Relaxed point defects in Ga12As2SbP9 (Cm)

Each is one defect in a periodic cell, named by the atoms that it adds and removes. Nearby atoms may have rearranged, and its site needn't be the most stable one. Unless it was free, the lattice is the bulk crystal's, which may come from another functional.

One interstitial Ga atom (As6Ga37P27Sb3, charge +1), relaxed in r2SCAN+rVV10:
73
Lattice="0 11.6763 0 10.1173 5.8381 -0.0027 0.0034 0 -12.8572" pbc="T T T"
Ga 5.581 5.841 -12.849
Ga 5.578 13.622 -12.85
As 2.294 3.898 -10.479
P 5.556 5.835 -10.457
Sb 8.973 7.759 -10.492
As 2.333 7.862 -10.534
P 5.511 9.722 -10.489
As 2.327 11.603 -10.53
Sb 8.979 11.728 -10.492
P 5.554 13.614 -10.457
Sb 8.979 15.579 -10.481
Ga 1.308 1.828 -9.58
Ga 4.539 3.887 -9.622
Ga 1.306 5.959 -9.583
Ga 4.538 7.773 -9.621
Ga 7.595 9.748 -9.58
Ga 4.539 11.676 -9.619
Ga 7.666 5.828 -9.505
Ga 1.219 9.728 -9.512
Ga 7.667 13.656 -9.505
Ga 10.083 9.738 -8.529
P 1.169 1.92 -7.182
P 4.518 3.895 -7.244
P 7.826 5.824 -7.175
P 1.168 5.854 -7.189
P 4.508 7.784 -7.247
P 1.16 9.724 -7.175
P 7.824 9.73 -7.182
P 4.509 11.681 -7.249
P 7.829 13.647 -7.174
Ga 2.318 3.89 -6.383
Ga 5.59 5.839 -6.406
Ga 8.979 7.741 -6.421
Ga 2.303 7.81 -6.385
Ga 5.556 9.726 -6.408
Ga 2.292 11.642 -6.382
Ga 8.98 11.723 -6.421
Ga 5.59 13.625 -6.406
Ga 9.007 15.573 -6.441
P 9.013 7.774 -4.073
P 5.592 9.727 -4.05
P 9.012 11.675 -4.072
P 9.013 15.564 -4.084
P 2.276 3.886 -4.024
P 5.591 5.833 -4.046
P 2.285 7.782 -4.026
P 2.278 11.665 -4.023
P 5.591 13.617 -4.046
Ga 7.852 5.827 -3.359
Ga 7.855 9.724 -3.364
Ga 7.853 13.623 -3.358
Ga 1.148 1.937 -3.28
Ga 1.149 5.837 -3.281
Ga 1.139 9.722 -3.281
Ga 4.513 3.886 -3.21
Ga 4.516 7.778 -3.214
Ga 4.513 11.673 -3.215
P 1.179 1.95 -0.908
P 1.177 5.84 -0.908
As 7.838 5.844 -0.931
P 1.161 9.731 -0.921
As 7.835 9.738 -0.934
As 7.837 13.635 -0.929
P 4.502 3.893 -0.822
P 4.503 7.782 -0.836
P 4.5 11.679 -0.836
Ga 9.06 7.794 -0.224
Ga 9.058 11.682 -0.224
Ga 9.055 15.576 -0.2
Ga 2.26 3.896 -0.098
Ga 2.258 7.796 -0.136
Ga 2.256 11.668 -0.133
Ga 5.565 9.732 -0.016

One interstitial Ga atom (As6Ga37P27Sb3, charge +2, atomic moments summing to 0.6 μB), loosely relaxed in r2SCAN+rVV10:
73
Lattice="0 11.6763 0 10.1173 5.8381 -0.0027 0.0034 0 -12.8572" pbc="T T T"
Ga 5.554 9.781 -12.827
Ga 5.563 13.636 -12.827
Ga 7.761 5.797 -11.585
As 2.288 3.906 -10.47
As 2.287 7.758 -10.481
Sb 8.988 11.644 -10.463
As 2.305 11.684 -10.491
P 5.58 5.848 -10.432
Sb 8.997 7.816 -10.436
P 5.53 9.758 -10.449
P 5.55 13.628 -10.45
Sb 9.035 15.476 -10.424
Ga 4.53 3.878 -9.617
Ga 4.526 7.819 -9.62
Ga 4.523 11.699 -9.598
Ga 1.295 1.934 -9.51
Ga 1.229 5.831 -9.492
Ga 1.326 9.742 -9.506
Ga 7.624 9.745 -9.502
Ga 7.645 13.558 -9.501
Ga 7.725 5.796 -9.103
P 1.174 1.957 -7.178
P 4.513 3.912 -7.243
P 1.154 5.851 -7.163
P 4.512 7.811 -7.244
P 1.183 9.745 -7.175
P 7.828 9.759 -7.178
P 4.509 11.704 -7.229
P 7.836 13.633 -7.175
P 7.862 5.858 -6.842
Ga 2.285 3.908 -6.41
Ga 5.518 5.863 -6.368
Ga 2.285 7.789 -6.405
Ga 9.049 7.88 -6.422
Ga 5.588 9.757 -6.405
Ga 2.289 11.693 -6.387
Ga 9.001 11.695 -6.442
Ga 5.595 13.647 -6.402
Ga 9.057 15.514 -6.423
P 9.032 7.836 -4.073
P 9.003 11.677 -4.079
P 9.047 15.518 -4.074
P 2.265 3.9 -4.041
P 5.537 5.855 -4.015
P 2.267 7.783 -4.039
P 5.579 9.75 -4.047
P 2.274 11.688 -4.025
P 5.587 13.637 -4.043
Ga 7.862 5.834 -3.655
Ga 7.83 9.753 -3.356
Ga 7.842 13.607 -3.355
Ga 1.16 1.957 -3.271
Ga 1.134 5.841 -3.279
Ga 1.171 9.735 -3.276
Ga 4.483 3.883 -3.215
Ga 4.486 7.825 -3.215
Ga 4.505 11.695 -3.211
As 7.797 5.88 -1.143
P 1.181 1.959 -0.902
P 1.156 5.852 -0.907
P 1.191 9.759 -0.906
As 7.796 9.795 -0.929
As 7.81 13.626 -0.923
P 4.443 3.864 -0.833
P 4.441 7.87 -0.836
P 4.484 11.709 -0.824
Ga 9.059 7.872 -0.283
Ga 9.074 15.55 -0.298
Ga 9.056 11.703 -0.175
Ga 2.215 3.912 -0.072
Ga 5.389 5.87 -0.111
Ga 2.212 7.793 -0.079
Ga 2.256 11.701 -0.084

P in place of one Ga atom (As6Ga35P28Sb3, charge +1, atomic moments summing to 0.5 μB), relaxed in r2SCAN+rVV10:
72
Lattice="0 11.6763 0 10.1173 5.8381 -0.0027 0.0034 0 -12.8572" pbc="T T T"
Ga 5.577 5.839 -12.818
Ga 5.513 9.718 -12.806
Ga 5.552 13.598 -12.802
As 2.306 3.875 -10.467
As 2.314 7.802 -10.463
Sb 8.995 7.765 -10.462
As 2.288 11.673 -10.466
Sb 9.009 11.7 -10.517
P 5.563 5.837 -10.43
P 5.552 9.735 -10.431
P 5.548 13.615 -10.425
Sb 8.989 15.588 -10.444
Ga 4.539 3.896 -9.596
Ga 4.546 7.781 -9.597
Ga 7.691 9.72 -9.566
Ga 4.519 11.671 -9.595
Ga 1.243 1.937 -9.503
Ga 1.292 5.838 -9.546
Ga 7.678 5.847 -9.49
Ga 1.242 9.727 -9.5
Ga 7.671 13.649 -9.529
P 1.157 1.95 -7.162
P 4.507 3.895 -7.217
P 1.147 5.84 -7.194
P 7.838 5.845 -7.157
P 4.507 7.788 -7.221
P 1.158 9.736 -7.16
P 7.846 9.746 -7.21
P 4.503 11.685 -7.221
P 7.844 13.618 -7.183
Ga 9.001 11.675 -6.452
Ga 2.274 3.899 -6.393
Ga 5.593 5.843 -6.399
Ga 2.274 7.784 -6.4
Ga 9 7.797 -6.45
Ga 5.6 9.738 -6.419
Ga 2.278 11.681 -6.388
Ga 5.599 13.624 -6.399
Ga 9.003 15.569 -6.445
P 9.002 7.775 -4.078
P 9.007 11.648 -4.079
P 9.006 15.55 -4.071
P 2.266 3.895 -4.012
P 5.588 5.836 -4.036
P 2.266 7.777 -4.022
P 5.586 9.725 -4.046
P 2.27 11.674 -4.022
P 5.597 13.618 -4.021
Ga 7.849 5.824 -3.357
Ga 7.84 9.711 -3.358
Ga 7.87 13.592 -3.365
Ga 1.133 1.942 -3.274
Ga 1.127 5.843 -3.267
Ga 1.14 9.727 -3.274
Ga 4.507 3.893 -3.205
Ga 4.504 7.78 -3.208
Ga 4.504 11.668 -3.207
P 1.153 1.956 -0.901
As 7.829 5.817 -0.927
P 1.159 5.904 -0.859
As 7.759 9.686 -0.909
P 1.183 9.75 -0.9
As 7.881 13.594 -0.897
P 4.496 3.893 -0.812
P 4.491 7.769 -0.822
P 4.486 11.671 -0.815
Ga 9.049 7.761 -0.171
P 9.086 11.651 -0.223
Ga 9.092 15.579 -0.153
Ga 2.239 3.883 -0.064
Ga 2.272 7.835 -0.055
Ga 2.246 11.696 -0.073

Sb in place of one Ga atom (As6Ga35P27Sb4, charge +1, atomic moments summing to 0.5 μB), relaxed in r2SCAN+rVV10:
72
Lattice="0 11.6763 0 10.1173 5.8381 -0.0027 0.0034 0 -12.8572" pbc="T T T"
Ga 5.578 5.84 -12.815
Ga 5.498 9.722 -12.795
Ga 5.519 13.613 -12.792
As 2.297 3.879 -10.466
As 2.3 7.792 -10.464
Sb 8.993 7.773 -10.462
As 2.284 11.67 -10.472
Sb 8.984 15.566 -10.452
P 5.566 5.835 -10.432
P 5.546 9.731 -10.424
P 5.539 13.614 -10.417
Sb 8.978 11.689 -10.301
Ga 4.532 3.899 -9.602
Ga 4.535 7.775 -9.605
Ga 4.512 11.668 -9.593
Ga 1.243 1.935 -9.508
Ga 1.296 5.833 -9.507
Ga 7.687 5.837 -9.503
Ga 1.237 9.728 -9.508
Ga 7.663 9.684 -9.502
Ga 7.643 13.67 -9.476
P 1.157 1.945 -7.17
P 4.509 3.9 -7.228
P 1.16 5.84 -7.163
P 7.837 5.848 -7.167
P 4.509 7.784 -7.231
P 1.155 9.736 -7.17
P 7.836 9.732 -7.162
P 4.498 11.681 -7.223
P 7.831 13.636 -7.145
Ga 2.283 3.886 -6.406
Ga 5.595 5.843 -6.398
Ga 2.284 7.794 -6.409
Ga 9.005 7.785 -6.446
Ga 5.583 9.733 -6.413
Ga 2.275 11.677 -6.389
Ga 9 11.681 -6.439
Ga 5.579 13.627 -6.401
Ga 9.005 15.585 -6.443
P 9.013 7.769 -4.084
P 9.02 11.664 -4.054
P 9.011 15.565 -4.08
P 2.281 3.873 -4.039
P 5.59 5.836 -4.032
P 2.282 7.793 -4.043
P 5.576 9.729 -4.05
P 2.268 11.669 -4.02
P 5.577 13.616 -4.038
Ga 7.853 5.83 -3.355
Ga 7.837 9.705 -3.409
Ga 7.846 13.622 -3.402
Ga 1.139 1.94 -3.274
Ga 1.184 5.838 -3.322
Ga 1.139 9.722 -3.273
Ga 4.508 3.89 -3.205
Ga 4.508 7.783 -3.204
Ga 4.5 11.669 -3.204
P 1.437 5.872 -0.967
As 7.678 9.544 -0.983
As 7.742 13.776 -0.963
P 1.162 1.956 -0.901
As 7.829 5.838 -0.927
P 1.175 9.741 -0.899
P 4.51 3.889 -0.812
P 4.506 7.78 -0.817
P 4.483 11.673 -0.812
Ga 9.064 7.745 -0.168
Sb 9.076 11.647 -0.226
Ga 9.08 15.618 -0.157
Ga 2.287 3.858 -0.062
Ga 2.304 7.845 -0.056
Ga 2.242 11.687 -0.077

Ga in place of one P atom (As6Ga37P26Sb3, charge -2), relaxed in r2SCAN+rVV10:
72
Lattice="0 11.6763 0 10.1173 5.8381 -0.0027 0.0034 0 -12.8572" pbc="T T T"
Ga 5.585 9.724 -12.853
Ga 5.591 13.645 -12.852
Ga 5.577 5.845 -12.814
As 2.3 3.882 -10.456
As 2.286 7.774 -10.456
P 5.554 9.716 -10.493
As 2.314 11.666 -10.511
P 5.565 13.626 -10.491
Sb 8.994 15.567 -10.45
P 5.565 5.836 -10.428
Sb 8.994 7.795 -10.441
Sb 8.963 11.672 -10.44
Ga 4.549 3.875 -9.6
Ga 4.537 7.79 -9.604
Ga 4.552 11.67 -9.611
Ga 1.262 1.909 -9.501
Ga 1.227 5.822 -9.508
Ga 7.696 5.842 -9.505
Ga 1.256 9.746 -9.505
Ga 7.648 9.725 -9.488
Ga 7.663 13.635 -9.498
Ga 4.521 11.708 -7.257
P 1.151 1.924 -7.158
P 4.529 3.92 -7.22
P 1.144 5.825 -7.164
P 7.843 5.858 -7.163
P 4.515 7.779 -7.224
P 1.141 9.732 -7.162
P 7.816 9.728 -7.151
P 7.849 13.668 -7.161
Ga 9.017 7.827 -6.482
Ga 8.971 11.687 -6.465
Ga 9.018 15.576 -6.467
Ga 2.29 3.87 -6.425
Ga 5.58 5.855 -6.426
Ga 2.278 7.784 -6.424
Ga 5.55 9.776 -6.403
Ga 2.329 11.663 -6.401
Ga 5.585 13.614 -6.405
P 9.012 7.783 -4.096
P 8.997 11.673 -4.086
P 9.009 15.569 -4.089
P 2.273 3.884 -4.037
P 5.591 5.838 -4.046
P 2.269 7.776 -4.036
P 5.592 9.706 -4.016
P 2.248 11.666 -4.008
P 5.596 13.644 -4.018
Ga 7.857 5.841 -3.36
Ga 7.848 9.716 -3.355
Ga 7.851 13.628 -3.354
Ga 1.137 1.934 -3.27
Ga 1.133 5.829 -3.278
Ga 1.135 9.725 -3.267
Ga 4.51 3.894 -3.2
Ga 4.507 7.777 -3.201
Ga 4.502 11.674 -3.216
P 1.163 1.957 -0.898
P 1.165 5.838 -0.89
As 7.838 5.851 -0.921
P 1.164 9.723 -0.897
As 7.85 9.74 -0.928
As 7.856 13.634 -0.928
P 4.488 3.911 -0.815
P 4.485 7.777 -0.815
P 4.493 11.685 -0.82
Ga 9.055 7.796 -0.158
Ga 9.051 11.685 -0.159
Ga 9.056 15.581 -0.165
Ga 2.25 3.892 -0.062
Ga 2.246 7.784 -0.063
Ga 2.237 11.68 -0.087

Ga in place of one P atom (As6Ga37P26Sb3, charge -1, atomic moments summing to 0.6 μB), loosely relaxed in r2SCAN+rVV10:
72
Lattice="0 11.6763 0 10.1173 5.8381 -0.0027 0.0034 0 -12.8572" pbc="T T T"
Ga 5.591 9.726 -12.855
Ga 5.579 5.849 -12.822
As 2.288 3.876 -10.463
As 2.286 7.768 -10.463
P 5.56 9.717 -10.491
As 2.31 11.665 -10.51
Sb 8.971 11.663 -10.451
P 5.567 13.637 -10.495
Sb 9.002 15.559 -10.46
P 5.56 5.839 -10.434
Sb 8.993 7.78 -10.447
Ga 4.534 3.878 -9.615
Ga 4.533 7.792 -9.607
Ga 4.557 11.674 -9.624
Ga 1.257 1.905 -9.503
Ga 1.23 5.818 -9.511
Ga 7.681 5.824 -9.506
Ga 1.263 9.734 -9.509
Ga 7.648 9.71 -9.488
Ga 7.66 13.617 -9.507
Ga 4.51 11.673 -7.268
P 1.135 1.948 -7.164
P 4.505 3.915 -7.235
P 1.15 5.845 -7.17
P 7.838 5.848 -7.171
P 4.522 7.794 -7.227
P 1.16 9.748 -7.168
P 7.836 9.719 -7.157
P 7.826 13.638 -7.175
Ga 9.012 7.813 -6.463
Ga 8.988 11.679 -6.458
Ga 9.016 15.582 -6.456
Ga 2.272 3.889 -6.415
Ga 5.585 5.857 -6.42
Ga 2.288 7.796 -6.417
Ga 5.598 9.773 -6.377
Ga 2.303 11.723 -6.369
Ga 5.58 13.66 -6.363
P 9.009 7.777 -4.087
P 9.002 11.669 -4.086
P 9.007 15.563 -4.086
P 2.267 3.884 -4.035
P 5.59 5.834 -4.048
P 2.272 7.775 -4.037
P 5.598 9.701 -4.005
P 2.244 11.67 -3.996
P 5.588 13.636 -4.004
Ga 7.853 5.835 -3.357
Ga 7.854 9.715 -3.35
Ga 7.855 13.617 -3.352
Ga 1.132 1.939 -3.262
Ga 1.136 5.831 -3.276
Ga 1.135 9.717 -3.267
Ga 4.499 3.899 -3.2
Ga 4.506 7.771 -3.197
Ga 4.497 11.658 -3.207
P 1.163 1.961 -0.895
P 1.169 5.843 -0.893
As 7.839 5.851 -0.922
P 1.17 9.729 -0.899
As 7.854 9.742 -0.926
As 7.856 13.634 -0.928
P 4.49 3.913 -0.818
P 4.489 7.781 -0.814
P 4.498 11.685 -0.816
Ga 9.056 7.796 -0.165
Ga 9.058 11.686 -0.169
Ga 9.061 15.582 -0.178
Ga 2.251 3.897 -0.07
Ga 2.25 7.789 -0.071
Ga 2.242 11.686 -0.092
Ga 5.586 13.647 -0.003

Sb in place of one Ga atom (As16Ga95P72Sb9, charge +2), relaxed in r2SCAN+rVV10:
192
Lattice="-0.0034 -7.7842 12.8572 -0.0034 7.7842 12.8572 -20.2347 0 0.0053" pbc="T T T"
Ga -4.536 -0.002 0.03
As -17.943 -0.004 2.391
Sb -11.241 -0.005 2.401
P -4.547 -0.005 2.419
Ga -5.575 -1.949 3.243
Ga -15.713 -0.004 3.246
Ga -5.576 1.938 3.241
Ga -18.998 -1.944 3.355
Ga -12.555 -1.939 3.358
Ga -8.872 -0.005 3.351
Ga -2.425 -0.005 3.354
Ga -18.999 1.936 3.354
Ga -12.558 1.923 3.362
P -5.622 -1.95 5.625
P -15.747 -0.002 5.629
P -5.622 1.941 5.623
P -19.095 -1.949 5.698
P -12.412 -1.948 5.699
P -8.975 -0.004 5.698
P -2.293 -0.003 5.693
P -19.095 1.945 5.697
P -12.412 1.944 5.702
Ga -14.664 -1.945 6.449
Ga -1.132 -1.949 6.415
Ga -11.243 -0.003 6.404
Ga -1.132 1.945 6.414
Ga -17.978 -3.894 6.467
Ga -4.536 -3.894 6.456
Ga -7.841 -1.949 6.455
Ga -17.976 -0.002 6.462
Ga -4.534 -0.003 6.452
Ga -14.665 1.942 6.451
Ga -7.841 1.941 6.453
Ga -17.978 3.89 6.468
Ga -4.536 3.887 6.454
P -17.966 -3.894 8.837
P -11.216 -3.907 8.776
P -4.526 -3.898 8.821
P -14.657 -1.951 8.822
P -7.83 -1.956 8.831
P -1.105 -1.948 8.779
P -17.967 -0.002 8.834
P -11.222 -0.001 8.792
P -4.523 -0.004 8.818
P -14.657 1.947 8.824
P -1.105 1.944 8.778
P -7.829 1.95 8.829
P -17.965 3.89 8.839
P -11.213 3.904 8.779
P -4.524 3.89 8.819
Ga -12.387 -1.959 9.429
Ga -12.386 1.956 9.429
Ga -2.26 -3.894 9.5
Ga -8.96 -0.002 9.523
Ga -2.258 -0.002 9.5
Ga -2.26 3.89 9.5
Ga -8.965 -3.903 9.571
Ga -19.1 -1.949 9.595
Ga -15.744 -0.002 9.647
Ga -19.1 1.944 9.595
Ga -8.963 3.895 9.574
Ga -5.6 -5.845 9.657
Ga -15.744 -3.901 9.657
Ga -5.591 -1.95 9.654
Ga -5.591 1.943 9.652
Ga -15.743 3.899 9.657
Ga -5.599 5.835 9.658
As -12.426 -5.851 11.926
P -8.947 -3.908 11.946
As -2.294 -3.893 11.928
As -12.486 -2.091 11.896
P -8.861 -0.004 11.934
As -2.291 -0.001 11.927
As -12.484 2.091 11.896
P -8.944 3.907 11.948
As -2.294 3.892 11.927
As -12.425 5.851 11.926
P -19.086 -5.842 11.965
P -5.628 -5.845 12.044
P -19.085 -1.946 11.965
P -5.622 -1.947 12.045
P -15.767 -0.001 12.044
P -19.086 1.947 11.965
P -5.624 1.942 12.043
P -15.765 3.905 12.05
P -19.085 5.839 11.965
P -5.628 5.84 12.046
P -15.768 -3.907 12.05
Ga -1.083 -5.839 12.677
Ga -11.147 -3.968 12.705
Ga -1.083 -1.948 12.675
Sb -11.231 0.001 12.734
Ga -1.084 1.947 12.676
Ga -11.144 3.97 12.704
Ga -1.082 5.839 12.676
Ga -7.859 -5.855 12.783
Ga -18.02 -3.896 12.789
Ga -7.839 -2.009 12.805
Ga -18.022 0.001 12.789
Ga -7.841 2.003 12.802
Ga -18.019 3.895 12.79
Ga -7.858 5.853 12.785
Ga -14.683 -5.848 12.897
Ga -4.544 -3.904 12.888
Ga -14.761 -1.953 12.921
Ga -4.539 -0.002 12.891
Ga -14.757 1.95 12.92
Ga -4.544 3.898 12.887
Ga -14.682 5.847 12.896
As -7.822 -5.85 15.245
As -17.96 -3.898 15.25
Sb -1.132 -1.951 15.25
As -7.821 5.838 15.247
P -14.675 -5.842 15.282
Sb -1.133 -5.844 15.253
Sb -11.233 -3.923 15.267
P -4.548 -3.901 15.276
P -14.705 -1.95 15.292
As -7.811 -1.976 15.253
As -17.959 -0.004 15.25
P -4.549 -0.003 15.277
P -14.705 1.944 15.29
Sb -1.136 1.94 15.251
As -7.815 1.967 15.251
As -17.959 3.89 15.251
Sb -11.23 3.907 15.265
P -4.546 3.892 15.276
P -14.672 5.837 15.281
Sb -1.13 5.838 15.251
Sb -11.244 -0.002 15.483
Ga -15.735 -3.914 16.11
Ga -5.558 -1.954 16.104
Ga -15.738 -0.004 16.122
Ga -5.563 1.947 16.101
Ga -15.733 3.909 16.109
Ga -8.865 -3.915 16.221
Ga -2.423 -3.897 16.211
Ga -19.005 -1.951 16.213
Ga -12.6 -2.035 16.216
Ga -8.771 -0.005 16.212
Ga -2.424 -0.007 16.214
Ga -19.006 1.944 16.213
Ga -12.601 2.023 16.216
Ga -8.866 3.905 16.221
Ga -2.422 3.891 16.211
P -15.753 -3.897 18.489
P -5.624 -1.949 18.482
P -15.751 -0.002 18.492
P -8.972 -0.005 18.548
P -5.625 1.944 18.479
P -15.753 3.892 18.489
P -2.299 3.89 18.55
P -8.975 -3.896 18.556
P -2.299 -3.894 18.55
P -12.421 -1.952 18.551
P -19.098 -1.949 18.555
P -2.297 -0.003 18.552
P -19.099 1.944 18.555
P -12.421 1.947 18.551
P -8.975 3.888 18.557
Ga -11.243 -3.896 19.267
Ga -14.675 -1.95 19.316
Ga -7.841 -1.954 19.32
Ga -1.134 -1.949 19.273
Ga -17.981 -0.002 19.325
Ga -11.248 -0.002 19.269
Ga -4.538 -0.002 19.312
Ga -14.674 1.946 19.315
Ga -7.841 1.945 19.317
Ga -1.136 1.945 19.274
Ga -11.244 3.892 19.264
P -1.109 -1.948 21.637
P -11.219 -0.003 21.631
P -1.109 1.945 21.637
P -14.653 -1.946 21.68
P -7.837 -1.945 21.688
P -17.968 -0.002 21.693
P -4.528 -0.005 21.676
P -14.652 1.944 21.68
P -7.838 1.938 21.685
Ga -12.393 -1.94 22.35
Ga -12.392 1.937 22.35
Ga -8.971 -0.003 22.444
Ga -2.263 -0.002 22.357
Ga -19.103 -1.947 22.454
Ga -15.745 0 22.517
Ga -19.103 1.942 22.454
P -8.962 -0.001 24.815
As -2.293 0 24.783
P -15.766 -0.001 24.906
Ga -11.184 0.002 25.54
Ga -18.011 -0.001 25.644

Ga in place of one Sb atom (As16Ga97P72Sb7, charge -2), relaxed in r2SCAN+rVV10:
192
Lattice="-0.0034 -7.7842 12.8572 -0.0034 7.7842 12.8572 -20.2347 0 0.0053" pbc="T T T"
Ga -11.172 0.007 0.041
Ga -4.552 0.005 0.029
As -17.935 -0.004 2.393
Ga -11.233 -0.016 2.389
P -4.547 0.002 2.422
Ga -5.608 -1.944 3.232
Ga -15.675 -0.002 3.215
Ga -5.613 1.945 3.23
Ga -18.985 -1.95 3.344
Ga -12.462 -1.753 3.302
Ga -9.095 0.002 3.306
Ga -12.458 1.726 3.305
Ga -18.984 1.944 3.344
Ga -2.428 0.002 3.351
P -5.629 -1.943 5.623
P -15.729 -0.001 5.615
P -5.629 1.948 5.622
P -19.086 -1.945 5.694
P -12.402 -1.944 5.674
P -8.976 0.003 5.684
P -2.289 0.002 5.695
P -19.086 1.944 5.694
P -12.402 1.942 5.676
Ga -11.252 -3.876 6.409
Ga -14.623 -1.943 6.448
Ga -1.122 -1.946 6.414
Ga -11.244 0 6.417
Ga -4.544 0.003 6.448
Ga -14.622 1.939 6.449
Ga -1.121 1.948 6.414
Ga -11.251 3.876 6.412
Ga -17.955 -3.891 6.465
Ga -4.546 -3.885 6.453
Ga -7.866 -1.928 6.459
Ga -17.945 -0.001 6.459
Ga -7.865 1.935 6.456
Ga -17.954 3.889 6.465
Ga -4.547 3.891 6.453
P -17.951 -3.893 8.839
P -11.22 -3.892 8.778
P -4.529 -3.888 8.823
P -14.639 -1.949 8.822
P -7.845 -1.944 8.837
P -1.101 -1.944 8.782
P -17.949 -0.001 8.836
P -11.219 0 8.791
P -4.53 0.003 8.818
P -14.638 1.945 8.824
P -1.1 1.948 8.782
P -7.844 1.952 8.835
P -17.951 3.892 8.84
P -11.221 3.892 8.781
P -4.529 3.896 8.822
Ga -2.266 -3.89 9.503
Ga -12.372 -1.946 9.512
Ga -2.267 0.002 9.5
Ga -12.372 1.945 9.515
Ga -2.266 3.894 9.503
Ga -8.982 -3.889 9.604
Ga -19.084 -1.946 9.594
Ga -8.978 0.005 9.6
Ga -19.084 1.945 9.594
Ga -8.982 3.895 9.603
Ga -5.622 -5.835 9.662
Ga -15.712 -3.894 9.667
Ga -5.621 -1.942 9.661
Ga -15.712 -0.002 9.662
Ga -5.621 1.949 9.66
Ga -15.712 3.89 9.667
Ga -5.622 5.842 9.662
As -12.381 -5.877 11.932
As -2.289 -3.887 11.933
As -12.401 -1.952 11.94
As -2.289 0.005 11.931
As -12.401 1.961 11.943
As -2.289 3.896 11.934
As -12.382 5.886 11.931
P -19.071 -5.839 11.968
P -8.966 -3.898 11.971
P -19.071 -1.948 11.967
P -8.958 0.007 11.972
P -19.07 1.948 11.967
P -8.967 3.911 11.97
P -19.071 5.841 11.968
P -5.638 -5.833 12.05
P -15.74 -3.904 12.054
P -5.637 -1.942 12.052
P -15.744 -0.002 12.051
P -5.637 1.952 12.051
P -15.741 3.9 12.055
P -5.64 5.842 12.05
Ga -1.068 -5.833 12.675
Ga -11.206 -3.913 12.698
Ga -1.069 -1.941 12.674
Ga -11.198 0.006 12.678
Ga -1.068 1.951 12.674
Ga -11.208 3.925 12.699
Ga -1.069 5.844 12.675
Ga -7.891 -5.855 12.801
Ga -17.978 -3.895 12.786
Ga -7.889 -1.95 12.784
Ga -17.983 -0.001 12.783
Ga -7.889 1.965 12.784
Ga -17.979 3.895 12.785
Ga -7.892 5.867 12.8
Ga -14.625 -5.844 12.902
Ga -4.555 -3.891 12.886
Ga -14.659 -1.953 12.889
Ga -4.554 0.005 12.884
Ga -14.66 1.948 12.889
Ga -4.554 3.901 12.886
Ga -14.627 5.84 12.9
As -7.836 -1.952 15.248
As -7.837 1.96 15.246
As -7.842 -5.883 15.258
P -14.638 -5.834 15.288
Sb -1.127 -5.837 15.255
Sb -11.285 -3.968 15.272
As -17.936 -3.89 15.252
P -4.551 -3.892 15.278
P -14.661 -1.951 15.282
Sb -1.128 -1.942 15.255
As -17.932 -0.003 15.25
Sb -11.254 -0.008 15.253
P -4.559 0.002 15.277
P -14.661 1.945 15.282
Sb -1.125 1.943 15.256
As -17.933 3.885 15.251
Sb -11.286 3.942 15.273
P -4.548 3.896 15.278
P -14.638 5.829 15.287
Sb -1.127 5.84 15.255
As -7.837 5.889 15.257
Ga -15.684 -3.911 16.094
Ga -5.598 -1.949 16.093
Ga -15.686 -0.003 16.099
Ga -5.599 1.954 16.092
Ga -15.681 3.906 16.095
Ga -8.897 -3.918 16.171
Ga -2.432 -3.891 16.208
Ga -12.522 -1.981 16.198
Ga -18.99 -1.948 16.205
Ga -8.882 0.005 16.192
Ga -2.438 0.001 16.208
Ga -18.987 1.943 16.205
Ga -12.522 1.957 16.198
Ga -8.898 3.928 16.169
Ga -2.428 3.892 16.207
P -15.738 -3.902 18.482
P -8.981 -3.895 18.533
P -12.407 -1.949 18.544
P -5.632 -1.944 18.481
P -15.742 -0.003 18.485
P -8.976 0.004 18.542
P -12.408 1.946 18.545
P -5.632 1.95 18.48
P -15.739 3.897 18.484
P -8.98 3.904 18.532
P -2.298 -3.891 18.552
P -19.092 -1.949 18.553
P -2.296 0.001 18.552
P -19.093 1.947 18.554
P -2.298 3.893 18.552
Ga -14.649 -1.953 19.309
Ga -7.866 -1.953 19.315
Ga -1.128 -1.946 19.274
Ga -17.964 -0.001 19.321
Ga -11.25 -0.001 19.276
Ga -4.548 0.003 19.31
Ga -14.651 1.948 19.309
Ga -1.128 1.948 19.274
Ga -7.866 1.962 19.314
P -1.104 -1.944 21.641
P -11.224 -0.001 21.636
P -1.104 1.947 21.641
P -14.644 -1.947 21.675
P -7.85 -1.944 21.689
P -17.952 0 21.694
P -4.533 0.003 21.678
P -14.642 1.944 21.675
P -7.85 1.951 21.687
Ga -12.379 -1.949 22.379
Ga -2.269 0.001 22.362
Ga -12.376 1.947 22.379
Ga -19.087 -1.945 22.454
Ga -15.714 -0.001 22.526
Ga -8.983 0.004 22.467
Ga -19.088 1.944 22.453
P -8.989 0.006 24.817
As -2.292 0.006 24.791
P -15.736 0 24.909
Ga -17.974 0.001 25.642
